Relaxed structures from a DFT study of C on Si's site at the 90° Shockley partial in Si (Fd-3m)

They can include metastable forms and reference structures, such as a clean host or a free molecule. Learned potentials proposed many of the starting structures, and made any amorphous part.

The defect in the dipole's cell (CSi575, charge +2), relaxed in r2SCAN:
576
Lattice="18.8433 -18.9121 -0.0004 21.0148 18.9121 -0.0003 0 0 15.3992" pbc="T T T"
Si 16.451 -12.989 0.049
Si 23.089 -12.981 0.046
Si 18.668 -12.201 0.041
Si 25.266 -12.141 0.036
Si 11.928 -9.854 0.033
Si 14.165 -9.052 0
Si 9.706 -5.791 0.048
Si 30.717 5.793 0.044
Si 26.256 9.056 0.001
Si 28.495 9.854 0.034
Si 15.155 12.172 0.036
Si 21.751 12.214 0.043
Si 17.332 13.006 0.047
Si 21.008 -16.148 0.105
Si 16.556 -15.349 0.094
Si 7.475 -6.659 0.054
Si 9.694 -3.375 0.069
C 31.749 -2.916 0.144
Si 5.064 -2.752 0.112
Si 35.36 2.754 0.108
Si 8.647 2.893 0.13
Si 30.715 3.377 0.064
Si 4.347 3.573 0.104
Si 32.945 6.658 0.051
Si 23.968 12.997 0.051
Si 17.239 15.361 0.108
Si 23.862 15.359 0.096
Si 19.418 16.165 0.106
Si 37.947 -0.389 0.195
Si 2.482 0.404 0.196
Si 4.737 -0.395 0.263
Si 35.692 0.404 0.262
Si 31.414 -0.962 0.459
Si 9.089 0.616 0.533
Si 29.125 -0.683 1.383
Si 11.36 0.625 1.422
Si 15.746 -0.396 1.686
Si 22.425 -0.381 1.747
Si 18.008 0.398 1.747
Si 24.688 0.407 1.684
Si 26.374 -5.931 1.839
Si 26.466 -3.602 1.777
Si 13.15 -3.476 1.822
Si 19.91 -3.536 1.823
Si 32.692 -3.546 1.755
Si 28.695 -2.941 1.766
Si 15.451 -2.743 1.816
Si 22.148 -2.733 1.812
Si 18.287 2.75 1.811
Si 24.976 2.753 1.816
Si 11.776 2.908 1.781
Si 27.275 3.481 1.824
Si 13.991 3.595 1.797
Si 20.523 3.552 1.821
Si 14.053 5.935 1.841
Si 15.287 -9.846 1.929
Si 21.947 -9.842 1.916
Si 28.52 -9.794 1.863
Si 17.52 -9.059 1.917
Si 24.145 -9.037 1.905
Si 30.738 -6.794 1.854
Si 17.559 -6.692 1.874
Si 24.167 -6.694 1.862
Si 13.084 -5.857 1.878
Si 19.792 -5.899 1.865
Si 32.881 -5.901 1.914
Si 20.632 5.914 1.865
Si 27.34 5.862 1.879
Si 16.256 6.711 1.863
Si 22.865 6.701 1.873
Si 9.685 6.802 1.857
Si 16.275 9.059 1.906
Si 22.899 9.066 1.918
Si 11.905 9.805 1.863
Si 25.131 9.846 1.93
Si 18.475 9.857 1.917
Si 17.691 -16.14 2.026
Si 19.893 -15.35 2.021
Si 13.078 -13.039 1.981
Si 19.782 -12.991 1.972
Si 15.306 -12.222 1.967
Si 21.983 -12.198 1.964
Si 10.813 -9.029 1.959
Si 10.827 -6.624 1.961
Si 6.319 -5.89 1.984
Si 6.241 -3.517 2.024
Si 34.892 -2.763 1.981
Si 8.465 -2.653 2.031
Si 31.939 2.585 1.986
Si 5.438 2.767 2.04
Si 34.158 3.492 2.011
Si 7.569 3.66 2.041
Si 7.506 5.993 1.968
Si 29.598 6.623 1.959
Si 29.61 9.029 1.96
Si 18.434 12.214 1.963
Si 25.105 12.218 1.97
Si 20.635 13.004 1.973
Si 20.522 15.362 2.023
Si 22.726 16.151 2.031
Si 1.408 -0.398 2.115
Si 39.016 0.411 2.114
Si 34.618 -0.414 2.201
Si 5.805 0.419 2.212
Si 32.309 0.213 2.305
Si 8.085 -0.315 2.394
Si 12.375 -0.308 3.416
Si 28.093 0.289 3.387
Si 25.786 -0.398 3.57
Si 14.669 0.405 3.587
Si 29.646 -3.753 3.748
Si 16.557 -3.537 3.747
Si 23.232 -3.525 3.733
Si 18.819 -2.748 3.744
Si 25.464 -2.741 3.701
Si 12.025 -2.65 3.74
Si 19.088 -0.394 3.679
Si 21.344 0.411 3.677
Si 28.409 2.637 3.728
Si 14.999 2.75 3.716
Si 21.612 2.764 3.744
Si 17.219 3.544 3.739
Si 23.873 3.55 3.746
Si 10.773 3.759 3.73
Si 18.637 -9.839 3.846
Si 25.224 -9.824 3.837
Si 14.166 -9.052 3.849
Si 20.853 -9.047 3.836
Si 27.423 -9.049 3.79
Si 14.198 -6.669 3.808
Si 20.889 -6.684 3.793
Si 27.427 -6.73 3.773
Si 29.647 -6.056 3.769
Si 16.452 -5.903 3.793
Si 23.106 -5.883 3.782
Si 17.322 5.904 3.784
Si 23.973 5.914 3.794
Si 10.778 6.065 3.771
Si 12.999 6.743 3.768
Si 19.538 6.702 3.793
Si 26.227 6.676 3.807
Si 12.998 9.064 3.791
Si 19.569 9.063 3.838
Si 15.18 9.881 3.815
Si 21.785 9.851 3.848
Si 16.548 -15.352 3.94
Si 16.449 -12.99 3.898
Si 23.079 -12.992 3.896
Si 18.667 -12.203 3.89
Si 25.255 -12.159 3.886
Si 11.928 -9.855 3.882
Si 7.474 -6.659 3.904
Si 9.705 -5.792 3.898
Si 9.694 -3.376 3.92
Si 31.775 -2.885 3.874
Si 30.739 3.348 3.892
Si 30.725 5.774 3.885
Si 32.947 6.657 3.899
Si 26.255 9.057 3.851
Si 28.495 9.854 3.884
Si 15.137 12.233 3.851
Si 21.749 12.215 3.892
Si 17.328 13.01 3.888
Si 23.967 12.997 3.901
Si 17.169 15.358 3.916
Si 23.862 15.359 3.947
Si 19.367 16.16 3.932
Si 21.004 -16.152 3.955
Si 5.064 -2.752 3.963
Si 37.935 -0.39 4.039
Si 2.48 0.401 4.046
Si 35.347 2.753 3.951
Si 8.647 2.895 3.98
Si 4.342 3.566 3.954
Si 4.737 -0.395 4.113
Si 35.68 0.4 4.107
Si 31.335 -0.623 4.356
Si 9.089 0.617 4.384
Si 29.073 -0.621 5.269
Si 11.361 0.627 5.271
Si 15.748 -0.395 5.536
Si 24.698 0.402 5.523
Si 28.656 -2.898 5.647
Si 22.432 -0.383 5.591
Si 18.009 0.399 5.598
Si 11.776 2.91 5.63
Si 13.991 3.599 5.647
Si 28.518 -9.797 5.715
Si 30.735 -6.786 5.709
Si 17.562 -6.688 5.723
Si 24.167 -6.691 5.715
Si 13.085 -5.857 5.728
Si 19.795 -5.898 5.713
Si 26.374 -5.922 5.692
Si 26.443 -3.584 5.652
Si 13.152 -3.476 5.673
Si 19.916 -3.536 5.669
Si 15.454 -2.743 5.667
Si 22.157 -2.734 5.655
Si 24.982 2.748 5.661
Si 18.286 2.753 5.663
Si 27.283 3.474 5.661
Si 20.523 3.552 5.672
Si 14.052 5.939 5.69
Si 20.631 5.915 5.716
Si 27.343 5.856 5.722
Si 16.251 6.727 5.705
Si 22.865 6.702 5.723
Si 9.685 6.799 5.708
Si 16.265 9.081 5.742
Si 11.903 9.811 5.714
Si 13.088 -13.02 5.831
Si 19.78 -12.993 5.822
Si 15.314 -12.211 5.817
Si 21.981 -12.2 5.814
Si 15.292 -9.838 5.779
Si 21.944 -9.842 5.767
Si 17.524 -9.055 5.766
Si 10.814 -9.03 5.808
Si 24.142 -9.037 5.756
Si 10.827 -6.625 5.811
Si 32.91 -5.964 5.81
Si 6.317 -5.891 5.835
Si 32.84 -3.635 5.842
Si 7.505 5.991 5.819
Si 29.602 6.615 5.8
Si 29.612 9.023 5.805
Si 22.896 9.067 5.77
Si 25.129 9.847 5.781
Si 18.47 9.862 5.763
Si 18.427 12.218 5.81
Si 25.103 12.219 5.821
Si 20.629 13.006 5.82
Si 17.686 -16.143 5.874
Si 19.889 -15.352 5.87
Si 6.237 -3.518 5.876
Si 34.974 -2.759 5.881
Si 8.462 -2.653 5.882
Si 31.957 2.648 5.868
Si 5.437 2.766 5.891
Si 34.177 3.519 5.866
Si 7.568 3.659 5.892
Si 20.495 15.363 5.857
Si 22.707 16.148 5.871
Si 1.403 -0.4 5.962
Si 39.011 0.407 5.96
Si 34.619 -0.412 6.056
Si 5.804 0.418 6.062
Si 8.085 -0.315 6.244
Si 32.339 0.312 6.217
Si 12.375 -0.307 7.266
Si 28.055 0.315 7.26
Si 25.762 -0.393 7.433
Si 14.67 0.406 7.436
Si 19.093 -0.395 7.526
Si 21.351 0.408 7.524
Si 27.422 -9.047 7.641
Si 20.888 -6.685 7.645
Si 27.426 -6.727 7.624
Si 29.646 -6.051 7.625
Si 16.455 -5.902 7.644
Si 23.103 -5.883 7.635
Si 29.655 -3.747 7.596
Si 16.564 -3.537 7.597
Si 23.215 -3.524 7.593
Si 18.83 -2.75 7.595
Si 25.436 -2.736 7.57
Si 12.025 -2.649 7.589
Si 28.402 2.655 7.585
Si 14.998 2.752 7.565
Si 21.616 2.762 7.592
Si 23.877 3.546 7.592
Si 17.216 3.555 7.587
Si 10.773 3.757 7.58
Si 17.316 5.92 7.632
Si 23.976 5.911 7.642
Si 10.777 6.062 7.623
Si 12.997 6.743 7.62
Si 19.535 6.706 7.642
Si 12.997 9.065 7.644
Si 16.451 -12.988 7.749
Si 23.078 -12.992 7.746
Si 18.668 -12.202 7.741
Si 25.254 -12.159 7.737
Si 11.93 -9.851 7.733
Si 18.636 -9.839 7.697
Si 25.224 -9.823 7.687
Si 14.168 -9.049 7.699
Si 20.852 -9.047 7.687
Si 14.2 -6.667 7.658
Si 9.706 -5.793 7.747
Si 30.72 5.791 7.743
Si 26.231 6.672 7.653
Si 19.562 9.068 7.687
Si 26.257 9.054 7.699
Si 28.498 9.847 7.732
Si 15.191 9.852 7.685
Si 21.78 9.855 7.697
Si 15.157 12.188 7.738
Si 21.742 12.219 7.743
Si 17.336 13.005 7.746
Si 21.001 -16.154 7.804
Si 16.552 -15.35 7.793
Si 7.476 -6.663 7.753
Si 9.694 -3.376 7.769
Si 31.78 -2.885 7.83
Si 5.05 -2.753 7.811
Si 35.353 2.757 7.806
Si 8.647 2.894 7.83
Si 30.731 3.377 7.76
Si 4.339 3.565 7.804
Si 32.949 6.662 7.75
Si 23.961 12.997 7.751
Si 17.221 15.356 7.804
Si 23.842 15.359 7.796
Si 19.402 16.16 7.805
Si 37.941 -0.392 7.893
Si 2.476 0.399 7.895
Si 4.733 -0.396 7.963
Si 35.687 0.402 7.957
Si 31.336 -0.607 8.214
Si 9.09 0.616 8.233
Si 29.07 -0.613 9.116
Si 11.361 0.626 9.121
Si 15.749 -0.395 9.384
Si 22.426 -0.382 9.448
Si 18.012 0.399 9.444
Si 24.687 0.405 9.385
Si 26.376 -5.919 9.544
Si 26.447 -3.58 9.506
Si 13.152 -3.475 9.521
Si 19.92 -3.535 9.529
Si 28.66 -2.892 9.495
Si 15.454 -2.742 9.514
Si 22.162 -2.734 9.523
Si 18.287 2.753 9.506
Si 24.979 2.751 9.515
Si 11.777 2.91 9.481
Si 27.279 3.482 9.519
Si 13.991 3.598 9.497
Si 20.524 3.552 9.518
Si 14.052 5.938 9.541
Si 15.293 -9.837 9.629
Si 21.946 -9.841 9.618
Si 28.518 -9.795 9.565
Si 17.525 -9.054 9.618
Si 24.143 -9.035 9.607
Si 30.734 -6.78 9.566
Si 17.563 -6.688 9.575
Si 24.169 -6.688 9.566
Si 13.085 -5.857 9.578
Si 19.797 -5.897 9.566
Si 20.632 5.914 9.562
Si 27.341 5.861 9.576
Si 16.251 6.726 9.567
Si 22.866 6.701 9.57
Si 9.685 6.801 9.559
Si 16.265 9.08 9.62
Si 22.897 9.067 9.615
Si 11.902 9.816 9.567
Si 25.13 9.845 9.627
Si 18.47 9.861 9.62
Si 17.687 -16.143 9.728
Si 19.89 -15.351 9.722
Si 13.089 -13.018 9.682
Si 19.781 -12.992 9.673
Si 15.315 -12.21 9.668
Si 21.982 -12.199 9.664
Si 10.814 -9.03 9.659
Si 10.827 -6.624 9.66
Si 32.911 -5.966 9.677
Si 6.317 -5.892 9.682
Si 6.237 -3.518 9.72
Si 34.973 -2.759 9.747
Si 8.462 -2.653 9.729
Si 31.958 2.656 9.725
Si 5.437 2.766 9.739
Si 34.179 3.522 9.72
Si 7.568 3.659 9.742
Si 7.506 5.992 9.669
Si 29.601 6.617 9.661
Si 29.612 9.025 9.66
Si 18.426 12.218 9.671
Si 25.103 12.218 9.668
Si 20.628 13.006 9.678
Si 20.493 15.362 9.738
Si 22.705 16.148 9.737
Si 32.842 -3.639 9.789
Si 1.404 -0.4 9.815
Si 39.012 0.408 9.814
Si 34.623 -0.411 9.905
Si 5.804 0.418 9.91
Si 8.084 -0.315 10.092
Si 32.348 0.322 10.07
Si 12.376 -0.308 11.114
Si 28.056 0.316 11.11
Si 25.767 -0.392 11.286
Si 14.67 0.404 11.285
Si 16.557 -3.537 11.446
Si 18.819 -2.748 11.443
Si 25.478 -2.737 11.444
Si 12.025 -2.65 11.438
Si 19.09 -0.393 11.378
Si 21.347 0.411 11.379
Si 15 2.749 11.413
Si 28.402 2.654 11.437
Si 21.613 2.764 11.442
Si 17.22 3.543 11.435
Si 23.874 3.549 11.444
Si 10.773 3.759 11.431
Si 18.638 -9.838 11.548
Si 25.227 -9.82 11.538
Si 14.166 -9.051 11.55
Si 20.855 -9.045 11.538
Si 27.425 -9.042 11.491
Si 14.198 -6.669 11.508
Si 20.892 -6.682 11.497
Si 27.431 -6.721 11.475
Si 29.649 -6.038 11.482
Si 16.452 -5.902 11.493
Si 23.11 -5.88 11.488
Si 29.657 -3.732 11.455
Si 23.242 -3.522 11.456
Si 17.323 5.903 11.48
Si 23.973 5.913 11.492
Si 10.778 6.065 11.473
Si 12.999 6.743 11.469
Si 19.539 6.701 11.491
Si 26.228 6.675 11.505
Si 12.999 9.064 11.493
Si 19.569 9.063 11.537
Si 26.255 9.057 11.549
Si 21.785 9.851 11.546
Si 16.55 -15.35 11.645
Si 16.451 -12.988 11.599
Si 23.081 -12.99 11.596
Si 18.668 -12.202 11.592
Si 25.256 -12.155 11.587
Si 11.928 -9.854 11.584
Si 7.474 -6.659 11.602
Si 9.705 -5.792 11.597
Si 9.693 -3.376 11.617
Si 30.735 3.355 11.628
Si 30.721 5.779 11.602
Si 32.947 6.658 11.602
Si 15.181 9.88 11.556
Si 28.495 9.854 11.582
Si 15.134 12.231 11.629
Si 21.749 12.214 11.593
Si 17.326 13.008 11.606
Si 23.967 12.996 11.6
Si 23.862 15.358 11.645
Si 21.005 -16.151 11.654
Si 5.064 -2.752 11.66
Si 37.94 -0.39 11.747
Si 2.48 0.402 11.745
Si 35.35 2.755 11.66
Si 8.648 2.895 11.679
Si 4.343 3.567 11.654
Si 17.164 15.355 11.694
Si 19.364 16.158 11.68
Si 31.778 -2.888 11.784
Si 4.736 -0.395 11.812
Si 35.689 0.401 11.808
Si 31.345 -0.599 12.056
Si 9.089 0.616 12.082
Si 29.085 -0.599 12.965
Si 11.361 0.625 12.97
Si 15.747 -0.396 13.235
Si 24.695 0.406 13.24
Si 22.429 -0.381 13.299
Si 18.009 0.398 13.296
Si 11.777 2.908 13.329
Si 13.991 3.595 13.346
Si 28.522 -9.792 13.415
Si 30.741 -6.787 13.416
Si 17.559 -6.691 13.423
Si 24.18 -6.68 13.418
Si 13.084 -5.857 13.428
Si 19.792 -5.898 13.414
Si 26.389 -5.905 13.397
Si 26.515 -3.568 13.388
Si 13.15 -3.476 13.371
Si 19.909 -3.536 13.372
Si 28.757 -2.882 13.406
Si 15.451 -2.743 13.365
Si 22.148 -2.732 13.363
Si 18.287 2.75 13.359
Si 24.977 2.753 13.364
Si 27.276 3.481 13.369
Si 20.523 3.552 13.37
Si 14.053 5.934 13.389
Si 20.633 5.913 13.413
Si 27.34 5.861 13.427
Si 16.257 6.71 13.409
Si 22.866 6.701 13.421
Si 9.686 6.803 13.409
Si 11.906 9.81 13.415
Si 13.079 -13.035 13.532
Si 19.784 -12.989 13.523
Si 15.308 -12.22 13.518
Si 21.985 -12.194 13.514
Si 15.288 -9.844 13.479
Si 21.952 -9.836 13.469
Si 17.521 -9.058 13.467
Si 10.813 -9.029 13.509
Si 24.151 -9.027 13.458
Si 10.827 -6.624 13.51
Si 6.319 -5.89 13.533
Si 7.507 5.993 13.519
Si 29.597 6.625 13.507
Si 29.609 9.03 13.508
Si 16.277 9.057 13.454
Si 22.899 9.066 13.467
Si 25.131 9.846 13.479
Si 18.475 9.857 13.467
Si 18.434 12.214 13.518
Si 25.105 12.218 13.519
Si 20.635 13.004 13.524
Si 17.692 -16.139 13.576
Si 19.894 -15.348 13.571
Si 32.878 -5.888 13.576
Si 6.241 -3.517 13.572
Si 8.464 -2.652 13.579
Si 31.947 2.598 13.607
Si 5.438 2.767 13.589
Si 34.166 3.498 13.575
Si 7.569 3.66 13.592
Si 20.522 15.362 13.572
Si 22.725 16.152 13.577
Si 34.889 -2.767 13.654
Si 1.408 -0.398 13.664
Si 39.016 0.412 13.663
Si 34.633 -0.412 13.76
Si 5.805 0.419 13.761
Si 32.685 -3.536 13.889
Si 8.085 -0.315 13.942
Si 32.349 0.237 13.952
Si 12.374 -0.308 14.965
Si 28.083 0.314 14.968
Si 25.78 -0.389 15.143
Si 14.669 0.404 15.136
Si 19.088 -0.395 15.228
Si 21.345 0.41 15.227
Si 27.45 -9.007 15.339
Si 20.887 -6.683 15.344
Si 27.472 -6.673 15.322
Si 29.705 -5.976 15.323
Si 16.451 -5.903 15.343
Si 23.103 -5.881 15.333
Si 29.949 -3.65 15.34
Si 16.557 -3.538 15.296
Si 23.218 -3.523 15.291
Si 18.819 -2.749 15.293
Si 25.442 -2.733 15.268
Si 12.025 -2.65 15.288
Si 14.999 2.749 15.264
Si 28.394 2.656 15.291
Si 21.613 2.764 15.293
Si 17.219 3.544 15.287
Si 23.874 3.55 15.295
Si 10.773 3.756 15.279
Si 17.323 5.904 15.332
Si 23.974 5.913 15.343
Si 10.778 6.06 15.321
Si 12.998 6.737 15.318
Si 19.539 6.701 15.342
Si 13 9.057 15.341
Si 18.636 -9.839 15.397
Si 25.247 -9.799 15.386
Si 20.852 -9.045 15.386
Si 14.197 -6.669 15.357
Si 26.228 6.675 15.356
Si 19.57 9.062 15.387
Si 15.195 9.838 15.383
Si 21.786 9.851 15.397
